Relaxed structures from a DFT study of an ordered monolayer of the phosphonic acid C11H25O4P (R-PO(OH)2 → RPO3H* + H*, R = 11-hydroxyundecyl, H* on a surface anion) on bare monoclinic HfO2(001)

They can include metastable forms, forms that only their symmetry keeps from distorting, and reference structures, such as a clean host or a free molecule. Many lattices were held, and may come from another functional. Learned potentials proposed many of the starting structures, and made any amorphous part.

A slab (11 C, 25 H, 8 Hf, 20 O and 1 P atoms), relaxed in rev-vdW-DF2 with the first 6 atoms held:
65
Lattice="5.0895 0 0 0 5.1842 0 0 0 48" pbc="T T F"
O 4.043 3.686 1
O 1.29 1.035 1.263
Hf 2.806 4.949 1.895
Hf 0.106 2.399 2.099
O 1.55 3.67 2.667
O 3.633 1.3 2.998
O 3.936 3.966 3.573
O 0.867 1.606 4.003
Hf 2.476 2.811 4.464
Hf 4.748 0.221 4.829
O 1.248 4.185 5.284
O 3.178 1.303 5.748
O 3.606 3.847 6.155
O 0.431 0.964 6.688
Hf 2.076 4.959 7.102
Hf 4.308 2.375 7.474
O 0.854 3.55 7.918
O 2.754 1.313 8.383
O 3.19 3.956 8.787
O 5.076 1.6 9.325
Hf 1.656 2.745 9.726
Hf 3.942 0.175 10.155
O 0.503 4.209 10.585
H 1.431 0.264 10.86
O 2.128 1.001 10.87
O 3.055 3.418 11.345
O 4.421 1.278 11.96
H 0.333 3.927 12.152
P 3.813 2.596 12.459
O 4.965 3.541 12.985
H 1.857 1.835 13.545
C 2.767 2.354 13.895
H 2.001 4.38 13.867
H 3.305 1.658 14.566
C 2.424 3.673 14.601
H 3.351 4.138 14.98
H 0.397 0.17 15.444
H 0.58 2.869 15.393
C 1.427 3.485 15.745
C 0.893 4.815 16.276
H 1.739 0.273 16.593
H 1.904 2.916 16.567
H 3.938 1.328 17.124
H 4.166 3.999 17.13
C 5.003 4.655 17.439
C 4.446 0.796 17.955
H 0.195 1.454 18.259
H 0.417 4.121 18.269
H 2.393 2.479 18.783
H 2.639 5.159 18.822
C 3.474 0.636 19.126
C 2.91 1.968 19.62
H 3.743 2.638 19.905
H 3.981 0.118 19.963
H 0.892 3.682 20.38
H 1.108 1.161 20.508
C 1.94 1.833 20.795
C 1.375 3.183 21.241
H 2.456 1.337 21.641
H 2.202 3.842 21.569
H 4.627 2.371 22.062
C 0.345 3.063 22.356
O 4.771 4.31 22.642
H 0.357 4.948 22.94
H 0.814 2.656 23.275

A slab (11 C, 25 H, 8 Hf, 20 O and 1 P atoms), relaxed in rev-vdW-DF2 with the first 6 atoms held:
65
Lattice="5.0895 0 0 0 5.1842 0 0 0 48" pbc="T T F"
O 4.043 3.686 1
O 1.29 1.035 1.263
Hf 2.806 4.949 1.895
Hf 0.106 2.399 2.099
O 1.55 3.67 2.667
O 3.633 1.3 2.998
O 3.937 3.965 3.574
O 0.867 1.605 4.003
Hf 2.478 2.809 4.463
Hf 4.749 0.22 4.829
O 1.249 4.183 5.284
O 3.179 1.301 5.747
O 3.606 3.843 6.156
O 0.429 0.959 6.69
Hf 2.076 4.955 7.102
Hf 4.308 2.373 7.475
O 0.855 3.545 7.919
O 2.752 1.312 8.38
O 3.192 3.954 8.788
O 5.072 1.597 9.332
Hf 1.661 2.736 9.725
Hf 3.945 0.167 10.159
O 0.506 4.203 10.584
H 1.431 0.25 10.847
O 2.127 0.991 10.864
O 3.062 3.393 11.34
O 4.41 1.254 11.98
H 0.326 3.913 12.134
P 3.807 2.577 12.471
O 4.97 3.529 12.976
H 1.596 0.654 13.407
C 2.784 2.395 13.941
H 1.977 3.14 13.853
C 2.193 1.018 14.26
H 3.011 0.291 14.423
H 3.433 2.726 14.772
H 0.242 4.457 15.182
H 0.467 1.81 15.279
C 1.307 1.125 15.506
C 0.752 4.98 16.012
H 1.877 1.615 16.321
H 1.589 4.324 16.323
H 4.024 0.609 16.861
H 3.824 3.282 16.909
C 4.87 5.154 17.181
C 4.328 3.834 17.727
H 0.282 0.526 17.998
H 0.084 3.191 18.042
H 2.269 2.161 18.553
H 2.518 4.66 18.584
C 3.353 4.001 18.894
C 2.79 2.669 19.389
H 3.623 1.997 19.67
H 3.856 4.523 19.731
H 0.763 0.962 20.153
H 0.995 3.481 20.287
C 1.825 2.804 20.568
C 1.255 1.455 21.012
H 2.079 0.79 21.334
H 2.346 3.294 21.414
H 4.514 2.271 21.845
C 0.234 1.58 22.135
O 4.662 0.335 22.432
H 0.25 4.884 22.73
H 0.712 1.991 23.048

A slab (11 C, 25 H, 8 Hf, 20 O and 1 P atoms), relaxed in rev-vdW-DF2 with the first 6 atoms held:
65
Lattice="5.0895 0 0 0 5.1842 0 0 0 48" pbc="T T F"
O 4.043 3.686 1
O 1.29 1.035 1.263
Hf 2.806 4.949 1.895
Hf 0.106 2.399 2.099
O 1.55 3.67 2.667
O 3.633 1.3 2.998
O 3.937 3.965 3.574
O 0.867 1.605 4.004
Hf 2.477 2.808 4.462
Hf 4.748 0.22 4.828
O 1.248 4.183 5.284
O 3.179 1.3 5.747
O 3.605 3.843 6.155
O 0.429 0.958 6.69
Hf 2.075 4.954 7.101
Hf 4.307 2.371 7.473
O 0.854 3.544 7.918
O 2.753 1.309 8.38
O 3.191 3.952 8.786
O 5.072 1.596 9.33
Hf 1.66 2.735 9.723
Hf 3.944 0.167 10.155
O 0.505 4.202 10.583
H 1.431 0.249 10.845
O 2.127 0.989 10.863
O 3.059 3.392 11.339
O 4.411 1.253 11.976
H 0.322 3.913 12.129
P 3.806 2.575 12.466
O 4.967 3.528 12.973
H 1.62 0.632 13.398
H 1.967 3.123 13.843
C 2.782 2.388 13.935
C 2.207 1.004 14.254
H 3.033 0.288 14.422
H 3.425 2.729 14.767
H 0.266 4.424 15.16
H 0.466 1.775 15.264
C 1.312 1.099 15.495
C 0.769 4.946 15.993
H 1.871 1.595 16.314
H 1.613 4.297 16.302
H 4.03 0.549 16.843
H 3.862 3.217 16.883
C 4.885 5.104 17.162
C 4.359 3.774 17.702
H 0.288 0.479 17.983
H 0.121 3.14 18.017
H 2.35 2.054 18.55
H 2.531 4.57 18.554
C 3.378 3.927 18.864
C 2.845 2.592 19.383
H 3.697 1.953 19.684
H 3.877 4.474 19.69
H 0.892 0.824 20.176
H 1.01 3.352 20.24
C 1.864 2.719 20.55
C 1.349 1.362 21.031
H 2.192 0.737 21.378
H 2.341 3.254 21.393
H 4.46 4.955 21.792
H 4.58 2.126 21.862
C 0.326 1.458 22.157
O 4.918 0.171 22.555
H 0.781 1.89 23.061

A slab (11 C, 25 H, 8 Hf, 20 O and 1 P atoms), relaxed in rev-vdW-DF2 with the first 6 atoms held:
65
Lattice="5.0895 0 0 0 5.1842 0 0 0 48" pbc="T T F"
O 4.043 3.686 1
O 1.29 1.035 1.263
Hf 2.806 4.949 1.895
Hf 0.106 2.399 2.099
O 1.55 3.67 2.667
O 3.633 1.3 2.998
O 3.943 3.973 3.564
O 0.847 1.628 4.035
Hf 2.491 2.802 4.454
Hf 4.745 0.211 4.838
O 1.284 4.219 5.243
O 3.167 1.29 5.752
O 3.631 3.817 6.126
O 0.377 0.875 6.77
Hf 2.084 4.934 7.073
Hf 4.324 2.392 7.487
O 0.939 3.431 7.812
O 2.755 1.287 8.39
O 3.226 3.962 8.728
O 4.995 1.793 9.494
Hf 1.696 2.735 9.742
Hf 3.803 0.258 10.065
O 0.585 4.416 10.347
H 1.163 5.102 10.805
O 2.284 1.218 10.92
O 2.97 3.747 11.284
O 4.384 0.18 12.478
P 3.681 4.017 12.637
H 4.457 1.903 12.783
O 4.736 2.864 12.897
H 1.753 2.01 13.741
H 1.63 4.557 13.669
C 2.529 4.016 14.015
C 2.172 2.626 14.555
H 2.998 4.635 14.804
H 3.091 2.117 14.901
H 0.174 0.842 15.361
H 0.316 3.343 15.395
C 1.176 2.725 15.711
C 0.665 1.372 16.202
H 1.52 0.736 16.504
H 1.648 3.268 16.554
H 3.926 2.14 17.073
H 3.749 4.804 17.063
C 4.779 1.5 17.372
C 4.252 0.163 17.889
H 0.187 2.041 18.202
H 0.013 4.707 18.193
H 2.427 0.946 18.757
H 2.265 3.61 18.754
C 3.279 0.308 19.06
C 2.758 4.155 19.583
H 3.782 0.857 19.882
H 3.616 3.523 19.885
H 0.821 2.376 20.393
H 0.919 4.905 20.441
C 1.78 4.281 20.752
C 1.277 2.924 21.244
H 2.124 2.308 21.595
H 2.255 4.825 21.591
H 4.414 1.315 22.019
H 4.5 3.678 22.068
C 0.253 3.021 22.37
O 4.858 1.734 22.78
H 0.704 3.467 23.27

A slab (22 C, 50 H, 24 Hf, 56 O and 2 P atoms), relaxed in rev-vdW-DF2 with the first 18 atoms held:
154
Lattice="-10.179 5.1842 0 -5.0895 -5.1842 0 0 0 48" pbc="T T F"
O -11.226 -1.498 1
O -6.136 -1.498 1
O -11.226 3.686 1
O -13.978 1.035 1.263
O -8.889 1.035 1.263
O -3.799 1.035 1.263
Hf -12.462 -0.235 1.895
Hf -7.373 -0.235 1.895
Hf -2.283 -0.235 1.895
Hf -4.983 -2.785 2.099
Hf -10.072 2.399 2.099
Hf -4.983 2.399 2.099
O -8.629 -1.515 2.667
O -3.539 -1.515 2.667
O -8.629 3.67 2.667
O -6.546 -3.885 2.998
O -11.635 1.299 2.998
O -6.546 1.299 2.998
O -11.332 -1.218 3.583
O -6.25 -1.215 3.572
O -11.325 3.964 3.555
O -4.214 -3.588 3.994
O -9.307 1.599 4.003
O -4.233 1.614 4.01
Hf -2.603 -2.381 4.442
Hf -7.706 -2.372 4.467
Hf -7.694 2.801 4.476
Hf -5.425 -4.97 4.82
Hf -10.501 0.21 4.84
Hf -5.453 0.23 4.827
O -3.849 -0.994 5.241
O -8.925 -1.004 5.308
O -8.925 4.174 5.288
O -7.005 -3.894 5.742
O -12.085 1.29 5.749
O -7.015 1.292 5.768
O -6.578 -1.35 6.149
O -1.482 -1.356 6.103
O -11.648 -1.355 6.179
O -4.652 -4.22 6.669
O -9.725 0.983 6.695
O -4.674 0.964 6.695
Hf -3.041 -0.249 7.041
Hf -13.167 -0.206 7.081
Hf -8.079 -0.216 7.131
Hf -5.891 -2.828 7.465
Hf -10.964 2.379 7.454
Hf -5.814 2.391 7.556
O -4.259 -1.666 7.851
O -9.366 3.632 7.94
O -9.302 -1.597 7.961
O -7.464 -3.915 8.377
O -12.479 1.303 8.386
O -7.432 1.338 8.467
O -1.949 -1.259 8.654
O -12.067 -1.19 8.794
O -6.93 -1.238 8.774
O -5.126 -3.624 9.329
O -10.167 1.643 9.329
O -5.029 1.639 9.39
Hf -8.507 2.806 9.644
Hf -3.485 -2.431 9.686
Hf -8.409 -2.438 9.813
Hf -1.317 0.144 10.002
Hf -6.095 0.094 10.235
Hf -11.362 0.274 10.195
O -4.577 -1.029 10.544
O -9.673 -0.906 10.628
O -9.701 4.29 10.648
H -13.886 0.303 10.814
O -13.196 1.047 10.852
O -7.571 -3.867 10.986
O -8.003 1.351 11.142
O -2.008 -1.721 11.167
H -9.112 -0.477 11.316
O -7.282 -1.286 11.372
O -7.129 3.579 11.368
H -9.853 4.045 11.685
H -6.856 -1.979 11.911
O -10.924 1.358 11.946
O -5.728 1.395 12.005
P -7.034 2.188 12.092
P -11.511 2.725 12.415
O -10.414 3.643 12.947
H -3.474 -3.179 13.055
H -9.183 0.84 13.437
C -12.808 2.427 13.625
H -9.041 -1.62 13.775
H -6.89 -0.39 13.788
C -7.636 2.31 13.778
H -8.277 3.204 13.816
H -2.95 -1.777 14.02
C -8.444 1.075 14.222
H -11.673 0.715 14.329
H -6.749 2.476 14.418
H -14.088 0.143 14.495
H -4.143 1.022 14.539
H -7.071 -2.96 14.638
C -7.638 -0.177 14.573
C -8.566 -1.383 14.749
C -12.39 1.452 14.737
H -9.038 1.373 15.103
C -7.892 -2.636 15.309
C -13.58 0.684 15.316
H -9.394 -1.097 15.431
H -7.067 -0.002 15.505
C -3.788 1.394 15.52
H -11.854 1.999 15.534
H -4.149 -3.796 15.722
H -4.65 -1.318 15.809
H -2.392 -0.25 15.832
H -9.634 3.475 15.903
H -12.287 -0.895 15.992
H -4.684 1.795 16.038
H -7.418 -2.382 16.276
C -13.147 -0.317 16.387
C -3.234 0.239 16.361
C -4.31 -0.789 16.721
C -9.149 3.881 16.812
H -10.067 1.279 17.028
H -5.199 -0.243 17.096
H -7.72 2.293 17.085
H -12.754 0.221 17.272
H -2.804 0.646 17.296
H -5.452 -3.269 17.367
H -3.066 -2.433 17.423
H -9.946 4.402 17.376
C -8.577 2.728 17.639
C -3.896 -1.802 17.793
H -10.162 -1.159 17.837
H -8.006 0.112 17.926
C -9.56 1.599 17.959
C -5.078 -2.676 18.221
H -5.907 -2.018 18.539
H -4.918 1.555 18.529
C -8.852 0.397 18.583
H -10.361 1.968 18.629
H -8.147 3.121 18.582
H -3.516 -1.249 18.671
H -8.017 -2.15 18.764
C -9.724 -0.841 18.804
H -14.07 0.921 19.1
C -4.757 -3.623 19.36
C -8.905 -1.986 19.403
H -10.577 -0.594 19.465
H -8.395 0.698 19.545
C -4.552 1.873 19.528
O -5.921 -4.458 19.593
H -2.807 0.97 19.796
O -3.732 0.854 20.112
H -5.437 1.972 20.182
H -4.507 -3.054 20.274
H -8.524 -1.694 20.399
H -0.652 0.149 20.357

A slab (22 C, 50 H, 24 Hf, 56 O and 2 P atoms), relaxed in rev-vdW-DF2 with the first 18 atoms held:
154
Lattice="-10.179 5.1842 0 -5.0895 -5.1842 0 0 0 48" pbc="T T F"
O -11.226 -1.498 1
O -6.136 -1.498 1
O -11.226 3.686 1
O -13.978 1.035 1.263
O -8.889 1.035 1.263
O -3.799 1.035 1.263
Hf -12.462 -0.235 1.895
Hf -7.373 -0.235 1.895
Hf -2.283 -0.235 1.895
Hf -4.983 -2.785 2.099
Hf -10.072 2.399 2.099
Hf -4.983 2.399 2.099
O -8.629 -1.515 2.667
O -3.539 -1.515 2.667
O -8.629 3.67 2.667
O -6.546 -3.885 2.998
O -11.635 1.299 2.998
O -6.546 1.299 2.998
O -11.318 -1.204 3.545
O -6.242 -1.232 3.576
O -11.325 3.967 3.561
O -4.21 -3.587 3.986
O -9.326 1.64 4.027
O -4.256 1.631 4.07
Hf -2.6 -2.38 4.444
Hf -7.681 2.808 4.443
Hf -7.707 -2.37 4.491
Hf -5.423 -4.963 4.823
Hf -10.513 0.219 4.812
Hf -5.449 0.181 4.859
O -8.874 -0.902 5.239
O -3.818 -1.006 5.269
O -8.911 4.181 5.279
O -12.066 1.314 5.724
O -7.007 -3.899 5.782
O -7.013 1.312 5.763
O -11.618 -1.34 6.078
O -1.451 -1.333 6.136
O -6.572 -1.364 6.162
O -4.612 -4.195 6.637
O -4.763 0.768 6.778
O -9.797 0.892 6.806
Hf -13.106 -0.146 7.031
Hf -3.021 -0.257 7.102
Hf -8.175 -0.315 7.168
Hf -5.893 2.342 7.397
Hf -5.85 -2.84 7.486
Hf -10.862 2.481 7.491
O -9.117 -2.046 7.586
O -4.17 -1.714 7.916
O -9.261 3.694 7.948
O -12.367 1.332 8.391
O -7.445 1.271 8.407
O -7.401 -3.964 8.489
O -11.958 -1.187 8.615
O -1.835 -1.271 8.72
O -6.853 -1.342 8.776
O -4.933 -3.672 9.264
O -5.232 1.773 9.37
O -10.123 1.96 9.484
O -9.212 -0.575 9.555
Hf -8.577 -2.463 9.657
Hf -3.425 -2.409 9.796
Hf -8.4 3.001 9.787
Hf -11.06 0.256 9.877
Hf -0.999 0.03 10.028
Hf -6.423 0.239 9.965
O -4.408 -0.512 10.257
O -9.505 4.374 10.697
O -12.612 1.254 10.956
O -7.035 -3.519 11.073
O -11.795 -1.435 11.109
O -7.786 1.374 11.091
H -4.073 -0.373 11.171
O -2.175 -1.231 11.292
H -13.269 0.649 11.371
H -8.516 0.817 11.484
O -6.757 -1.1 11.569
O -4.693 -2.691 11.72
O -9.472 -2.408 11.69
P -6.185 -2.491 11.951
O -10.133 0.077 11.98
H -11.977 3.343 11.952
P -10.567 -1.407 12.104
H -0.181 -0.136 13.094
H -6.952 2.646 13.546
H -7.598 -3.157 13.722
C -6.569 -2.764 13.689
C -11.227 -1.813 13.732
H -4.535 1.021 13.726
H -9.388 2.652 13.968
H -6.595 -1.752 14.133
H -11.703 -0.878 14.077
C -0.507 0.042 14.136
H -1.537 -0.355 14.221
H -4.561 -3.258 14.301
C -5.582 -3.647 14.457
H -9.264 -1.854 14.681
H -5.966 0.824 14.746
C -4.968 1.305 14.705
C -10.241 -2.361 14.773
H -3.624 -1.11 14.882
H -13.814 -0.314 14.958
C -9.732 2.958 14.976
H -8.383 0.46 15.095
H -10.76 2.558 15.082
C -9.754 4.482 15.094
H -5.795 -3.524 15.535
H -10.617 -2.1 15.779
C -4.099 0.77 15.845
H -3.086 1.209 15.777
C -3.99 -0.753 15.865
H -7.811 2.77 15.947
H -5.003 -1.185 15.983
H -12.89 1.982 16.041
C -8.744 0.829 16.076
C -8.83 2.354 16.055
H -10.031 4.749 16.134
H -9.758 0.403 16.206
H -7.382 -1.614 16.356
H -2.058 -0.889 16.832
H -4.509 1.116 16.815
C -3.032 -2.814 17.028
C -3.082 -1.288 16.975
H -6.811 0.743 17.048
H -9.185 2.702 17.046
H -11.974 -0.065 17.086
H -4.052 -3.205 17.197
C -7.827 0.33 17.197
C -7.736 -1.191 17.316
H -8.748 -1.611 17.469
H -6.534 -3.625 17.603
H -10.961 -2.13 17.979
H -3.428 -0.898 17.952
H -11.265 2.207 17.965
C -12.247 0.282 18.103
C -12.289 1.811 18.11
H -8.176 0.748 18.161
H -5.781 -1.28 18.257
H -13.265 -0.108 18.294
C -6.806 -1.648 18.443
C -6.761 -3.161 18.586
H -7.745 -3.548 18.914
H -10.259 0.104 18.935
C -11.195 -1.832 19.024
C -11.269 -0.314 19.117
H -12.629 2.166 19.101
H -7.079 2.9 19.277
H -7.115 -1.2 19.406
O -5.737 -3.494 19.539
H -5.861 -4.419 19.82
O -10.255 -2.421 19.933
H -9.422 -1.916 19.882
H -11.551 -0.024 20.144

A slab (22 C, 50 H, 24 Hf, 56 O and 2 P atoms), relaxed in rev-vdW-DF2 with the first 18 atoms held:
154
Lattice="-10.179 5.1842 0 -5.0895 -5.1842 0 0 0 48" pbc="T T F"
O -11.226 -1.498 1
O -6.136 -1.498 1
O -11.226 3.686 1
O -13.978 1.035 1.263
O -8.889 1.035 1.263
O -3.799 1.035 1.263
Hf -12.462 -0.235 1.895
Hf -7.373 -0.235 1.895
Hf -2.283 -0.235 1.895
Hf -4.983 -2.785 2.099
Hf -10.072 2.399 2.099
Hf -4.983 2.399 2.099
O -8.629 -1.515 2.667
O -3.539 -1.515 2.667
O -8.629 3.67 2.667
O -6.546 -3.885 2.998
O -11.635 1.299 2.998
O -6.546 1.299 2.998
O -11.333 -1.235 3.586
O -6.251 -1.208 3.587
O -11.327 3.97 3.56
O -4.233 -3.563 4.012
O -9.296 1.587 3.981
O -4.227 1.608 4.008
Hf -2.617 -2.362 4.447
Hf -7.704 -2.379 4.475
Hf -7.698 2.796 4.474
Hf -5.439 -4.958 4.827
Hf -10.494 0.204 4.814
Hf -5.444 0.234 4.839
O -8.943 -1.046 5.328
O -3.843 -0.973 5.268
O -8.911 4.207 5.255
O -12.077 1.294 5.719
O -7.005 -3.88 5.756
O -7.008 1.288 5.753
O -1.492 -1.332 6.103
O -11.655 -1.362 6.219
O -6.572 -1.342 6.182
O -9.703 0.98 6.608
O -4.677 -4.238 6.71
O -4.667 0.979 6.736
Hf -13.199 -0.229 7.086
Hf -8.085 -0.212 7.13
Hf -3.029 -0.23 7.088
Hf -10.97 2.35 7.367
Hf -5.866 -2.796 7.511
Hf -5.851 2.384 7.583
O -9.354 3.571 7.839
O -4.184 -1.696 7.868
O -9.338 -1.558 8.063
O -12.482 1.285 8.34
O -7.433 -3.898 8.411
O -7.407 1.301 8.398
O -1.841 -1.289 8.711
O -6.924 -1.244 8.814
O -12.098 -1.263 8.916
O -10.106 1.518 9.114
O -5.122 -3.548 9.435
O -5.048 1.615 9.478
Hf -8.615 2.765 9.65
Hf -3.408 -2.467 9.768
Hf -8.474 -2.431 9.795
Hf -1.093 0.036 10.024
Hf -11.35 0.329 10.086
Hf -6.117 0.081 10.274
O -4.437 -0.934 10.508
O -9.606 4.217 10.567
O -9.899 -1.064 10.81
O -12.913 1.169 10.886
O -2.655 1.043 10.994
O -7.621 1.564 10.995
H -3.353 0.323 11.103
O -7.32 -1.544 11.294
O -1.922 -1.564 11.37
H -9.514 -0.747 11.688
O -10.448 1.614 11.661
H -8.006 1.335 11.878
O -6.027 0.094 12.447
P -11.272 2.709 12.355
H -9.684 4.093 12.395
P -7.206 -0.866 12.757
H -12.072 -0.02 13.045
O -8.535 -0.221 13.072
O -10.263 3.697 13.109
H -3.061 1.523 13.269
H -3.162 -3.052 13.389
H -5.854 -2.649 13.574
C -12.284 2.03 13.685
C -6.763 -2.139 13.944
C -11.937 0.561 13.976
C -7.904 -3.135 14.206
H -10.869 0.464 14.242
H -7.685 3.154 14.16
H -8.811 -2.58 14.505
H -3.623 -0.633 14.532
H -12.116 2.666 14.571
H -13.884 0.138 14.823
H -6.478 -1.609 14.872
H -1.493 0.539 15.027
C -12.82 -0.063 15.055
H -8.537 1.018 15.179
C -7.525 3.609 15.157
C -2.455 1.027 15.284
H -11.562 -1.791 15.425
C -3.527 -0.05 15.468
H -4.513 0.433 15.616
H -4.275 -2.721 15.904
H -9.508 3.216 15.905
H -12.618 0.413 16.034
H -7.377 -3.634 16.245
H -9.423 -1.144 16.192
C -8.343 1.421 16.19
C -8.464 2.944 16.161
H -7.295 1.143 16.428
H -2.215 -1.409 16.529
C -3.229 -0.976 16.648
C -4.238 -2.11 16.826
H -5.254 -1.683 16.945
H -10.33 1.063 16.964
H -4.936 -4.734 17.17
C -9.201 -0.76 17.207
C -9.288 0.765 17.195
H -5.238 1.89 17.178
H -8.277 3.355 17.172
H -8.159 -1.075 17.426
H -3.191 -0.379 17.578
H -13.078 1.779 17.926
C -3.934 -3.018 18.018
H -11.177 -1.081 18.015
C -4.905 -4.193 18.136
C -10.14 -1.41 18.222
H -9.092 1.149 18.214
C -4.986 2.247 18.196
H -5.93 -3.806 18.3
H -6.297 -0.111 18.277
H -10.596 3.488 18.281
H -3.954 1.905 18.403
H -3.962 -2.415 18.947
H -6.964 1.973 19.043
H -13.697 -0.36 19.102
O -5.913 0.157 19.134
H -9.903 -1.035 19.235
C -14.736 -0.003 19.245
C -5.933 1.595 19.195
C -10.599 3.983 19.269
H -1.455 -0.845 19.438
H -14.752 0.511 20.226
O -11.072 1.77 20.248
H -5.639 1.847 20.226
H -9.216 2.584 20.183
H -12.004 2.044 20.336
C -10.248 2.946 20.327
H -10.301 3.392 21.34
